Relaxed surfaces of GeS2Li3 (R-3m)

Miller indices refer to the conventional cell with roughly a = 4.1 Å, c = 44.7 Å. A slab's termination, or an adsorbate's site, needn't be the most stable one. Unless it was free, the lattice is the bulk crystal's, which may come from another functional.

A (0001) slab (2 Ge, 6 Li and 4 S atoms), relaxed in r2SCAN with the first 3 atoms held:
12
Lattice="4.0661 0 0 -2.033 3.5213 0 0 0 27.0924" pbc="T T F"
Li 0 0 11.788
Li 0 2.348 13.633
S 0 0 14.226
Li 0 0 7.11
S 2.033 1.174 7.75
Li 0 2.348 8.602
Li 2.033 1.174 10.218
S 0 2.348 11.052
Ge 0 0 16.452
Ge 0 2.348 17.257
S 0 2.348 19.495
Li 0 0 19.78

A (0001) slab (2 Ge, 6 Li and 4 S atoms), relaxed in r2SCAN:
12
Lattice="4.0661 0 0 -2.033 3.5213 0 0 0 27.3028" pbc="T T F"
Li 0 0 7.183
S 2.033 1.174 7.834
Li 0 2.348 8.609
Li 2.033 1.174 10.425
S 0 2.348 11.031
Ge 0 2.348 13.259
Ge 2.033 1.174 14.044
S 2.033 1.174 16.272
Li 0 2.348 16.878
Li 2.033 1.174 18.694
S 0 2.348 19.468
Li 0 0 20.12

A (01-15) slab (16 Ge, 48 Li and 32 S atoms), relaxed in r2SCAN:
96
Lattice="8.1322 0 0 2.033 15.9931 0 0 0 25.895" pbc="T T F"
Ge 8.703 11.727 6.878
Li 6.07 14.812 7.121
Li 1.957 15.028 7.085
Li 2.035 2.36 7.329
Li 6.084 2.35 7.327
Li 4.079 5.724 7.426
Li 8.144 5.715 7.39
S 3.951 13.872 7.628
S 8.108 13.867 7.641
S 4.15 8.072 7.85
S 4.047 1.126 7.962
S 8.119 1.23 8.005
S 8.173 7.994 7.957
S 2.053 4.614 8.117
S 6.102 4.605 8.105
Ge 2.801 11.982 8.083
Li 1.977 0.044 8.78
Li 6.108 0.024 8.781
Ge 8.114 10.055 8.781
Li 4.073 3.406 8.895
Li 8.141 3.469 8.923
Li 2.094 7.109 8.891
Li 6.141 7.084 8.924
Ge 3.94 9.938 8.995
Li 8.135 13.428 10.011
Li 4.377 13.533 10.091
Ge 6.065 10.339 10.185
Li 4.088 1.01 10.428
Ge 1.9 10.097 10.382
Li 8.143 1.055 10.462
Li 2.087 4.427 10.534
Li 6.089 4.428 10.521
S 2.229 12.391 10.481
S 6.239 12.4 11.076
S 4.1 15.79 11.204
S 8.173 15.786 11.205
S 4.096 3.284 11.376
S 8.162 3.356 11.436
S 2.132 6.712 11.374
S 6.146 6.682 11.394
Li 2.076 14.598 11.915
Li 6.154 14.661 12.025
Li 8.211 5.75 12.117
Ge 6.017 8.789 12.115
Li 2.06 2.102 12.151
Li 6.139 2.096 12.154
Li 4.128 5.686 12.327
Ge 2.028 8.708 12.376
Ge 8.022 9.019 13.5
Li 6.165 12.066 13.502
Ge 4.099 8.978 13.686
Li 2.102 12.018 13.66
Li 4.094 15.654 13.67
Li 8.172 15.661 13.67
Li 4.123 3.093 13.797
Li 8.17 3.167 13.906
S 8.195 11.047 14.424
S 4.145 11.079 14.427
S 2.062 14.403 14.382
S 6.129 14.471 14.446
S 2.066 1.968 14.615
S 6.14 1.971 14.62
S 4.2 5.352 14.75
S 8.306 5.364 15.347
Li 4.117 13.332 15.301
Li 8.124 13.322 15.286
Li 8.145 0.712 15.358
Li 4.091 0.752 15.395
Ge 7.917 7.644 15.49
Ge 4.062 7.421 15.63
Li 2.335 4.224 15.727
Li 6.093 4.32 15.82
Ge 1.896 7.836 16.777
Li 4.119 10.676 16.894
Li 8.186 10.657 16.914
Li 2.043 14.293 16.899
Li 6.109 14.344 16.925
Li 1.985 1.719 17.039
Li 6.114 1.738 17.047
Ge 6.052 7.673 17.124
Ge 0.787 5.779 17.732
S 8.143 13.145 17.705
S 4.08 13.151 17.715
S 8.124 0.536 17.815
S 4.053 0.633 17.859
S 2.116 9.694 17.936
S 6.143 9.762 17.873
S 1.935 3.885 18.184
S 6.088 3.886 18.194
Li 2.045 12.031 18.407
Li 6.111 12.042 18.426
Li 4.069 15.4 18.496
Li 8.125 15.401 18.491
Li 8.073 2.73 18.736
Li 4.046 2.941 18.706
Ge 6.705 6.004 18.997

A (01-12) slab (6 Ge, 18 Li and 12 S atoms), relaxed in r2SCAN:
36
Lattice="4.0661 0 0 0 15.0614 0 0 0 23.7533" pbc="T T F"
Li 0 9.324 7.202
S 0 11.686 7.477
Ge 0 13.88 7.672
Li 2.033 6.002 7.845
S 2.033 8.385 8.109
Li 0 2.569 8.468
Li 2.033 10.966 8.513
S 0 4.985 8.743
Ge 2.033 14.487 8.953
Li 0 7.413 9.15
S 2.033 1.665 9.243
Li 2.033 4.097 9.798
Li 2.033 8.785 10.51
S 2.033 11.191 10.955
Li 0 5.442 11.177
Ge 2.033 13.392 11.233
S 0 7.884 11.569
Li 2.033 1.882 11.721
Li 0 10.435 12.032
S 2.033 4.433 12.184
Ge 0 13.986 12.52
Li 2.033 6.875 12.576
S 0 1.126 12.798
Li 0 3.532 13.244
Li 0 8.22 13.955
S 0 10.652 14.511
Li 2.033 4.904 14.603
Ge 0 12.891 14.801
S 2.033 7.332 15.01
Li 0 1.351 15.241
Li 2.033 9.748 15.285
S 0 3.932 15.644
Li 0 6.315 15.909
Ge 2.033 13.498 16.082
S 2.033 0.631 16.276
Li 2.033 2.993 16.551

A (0 1 -1 20) slab (12 Ge, 36 Li and 24 S atoms), relaxed in r2SCAN with the first 37 atoms held:
72
Lattice="4.0661 0 0 0 27.7927 0 0 0 28.971" pbc="T T F"
Li 2.033 23.162 11.356
Li 0 5.751 12.389
Ge 0 0.275 12.519
S 2.033 4.442 12.516
Li 0 8.722 12.691
S 2.033 10.107 12.685
Li 0 11.54 12.753
Li 0 14.398 12.877
S 2.033 15.831 12.946
Li 0 17.217 12.94
S 2.033 21.497 13.114
Ge 0 25.664 13.112
Li 0 20.187 13.241
Li 2.033 2.777 14.274
S 0 1.468 14.401
Ge 2.033 25.093 14.404
Li 2.033 5.747 14.576
S 0 7.133 14.57
Li 2.033 8.566 14.638
Li 2.033 11.424 14.762
S 0 12.857 14.831
Li 2.033 14.243 14.825
S 0 18.522 14.999
Ge 2.033 22.689 14.997
Li 2.033 17.213 15.126
Li 0 27.595 16.159
Ge 0 22.119 16.289
S 2.033 26.286 16.286
Li 0 2.773 16.461
S 2.033 4.159 16.455
Li 0 5.592 16.523
Li 0 8.449 16.647
S 2.033 9.882 16.716
Li 0 11.268 16.71
S 2.033 15.548 16.884
Ge 0 19.715 16.882
Li 0 14.239 17.011
Li 2.033 17.6 7.118
S 0 18.932 7.138
Li 2.033 20.263 7.232
S 2.033 15.972 8.95
Li 0 14.667 8.992
Li 0 17.437 9.014
Li 0 20.226 9.139
S 2.033 21.715 9.227
Li 0 22.92 9.309
S 2.033 27.587 9.313
Li 0 26.49 9.709
Ge 2.033 3.341 10.508
S 0 13.037 10.815
Li 2.033 11.741 10.855
Li 2.033 14.504 10.886
Li 2.033 17.338 10.986
S 0 18.771 11.12
Li 2.033 20.136 11.059
Ge 2.033 0.912 11.203
S 0 24.524 11.183
Li 2.033 24.432 17.785
Ge 2.033 19.136 18.216
S 0 23.294 18.195
Li 2.033 5.564 18.423
S 0 6.917 18.509
Li 2.033 8.175 18.523
Li 2.033 11.467 18.64
S 0 12.578 18.793
Ge 2.033 16.701 18.786
Li 0 21.448 19.717
Ge 0 16.112 20.121
S 2.033 20.299 20.112
Ge 0 13.673 20.803
Li 2.033 18.401 21.644
S 0 17.251 21.99
